AgAlSnS4 (I-4)

This crystal was derived from AgAlSnTe4 (I-4; itself a constructed crystal) by replacing Te by S.

How was it computed?
The geometry is from r2SCAN (our DFT code, 500 eV cutoff) under symmetry constraints. Single-point runs followed with the hybrid HSE06 (VASP).

Computing times, on virtual CPUs of a shared AMD EPYC server
Method | k-points | One run
r2SCAN (our DFT code) | 6×6×6 | 53 s on 1 CPU
r2SCAN+rVV10 (our DFT code) | 6×6×6 | 31 s on 1 CPU
HSE06 (VASP) | 3×3×3 | not given
DD-RSH-CAM (VASP) | 3×3×3 | not given
One run is the wall time to compute the 7-atom cell from scratch, at fixed geometry with those k-points, plus any analysis of its bands, orbitals and charges, which differs between methods. One run of DD-RSH-CAM (VASP) leaves out the run for its permittivity.

The formation energy's elemental references include the S8 molecule. For the thermal conductivity, force constants were fitted to randomly displaced supercells, with k-meshes of their own, for the phonons' Boltzmann equation with three-phonon, four-phonon and isotope scattering. The crystal is perfect, ordered and at its 0 K volume, and conduction and scattering by electrons are left out. With r2SCAN or PBEsol, half of about 90 measured crystals came within a fifth and nine in ten within a factor of 2, not counting the softest and most anharmonic, for which no value is given. Heat that tunnels between modes is added, by Wigner's formula. A learned potential lacks long-range dipole forces, and is typically 10 to 25% from DFT.

What does the calculation predict?
Band gap (eV): r2SCAN gives 2.04, HSE06 gives 2.79
Formation energy (eV/atom): r2SCAN gives −0.728
Volume per atom (Å³): r2SCAN gives 24.18
Mean lattice thermal conductivity at 300 K (W/(m K)): r2SCAN gives 2.20

In r2SCAN the valence edge is mainly S p and Ag d. Local-orbital LDA in the program CP2K disagrees on the volume per atom, giving 22.14 Å³. PBEsol in our DFT code disagrees on the mean lattice thermal conductivity at 300 K, giving 2.76 W/(m K).

What is known of its stability?
At 0 K, r2SCAN finds no imaginary vibration at the zone centre.

Where are the atoms?
The crystal is tetragonal (I-4). Its primitive cell in extended XYZ format, in Å:
7
Lattice="-2.8937 2.8937 5.0533 2.8937 -2.8937 5.0533 2.8937 2.8937 -5.0533" pbc="T T T"
Al 2.894 0 2.527
Ag 0 0 0
Sn 0 0 5.053
S 4.22 1.451 1.412
S 1.451 1.567 -1.412
S -1.327 1.443 6.465
S 1.443 1.327 3.641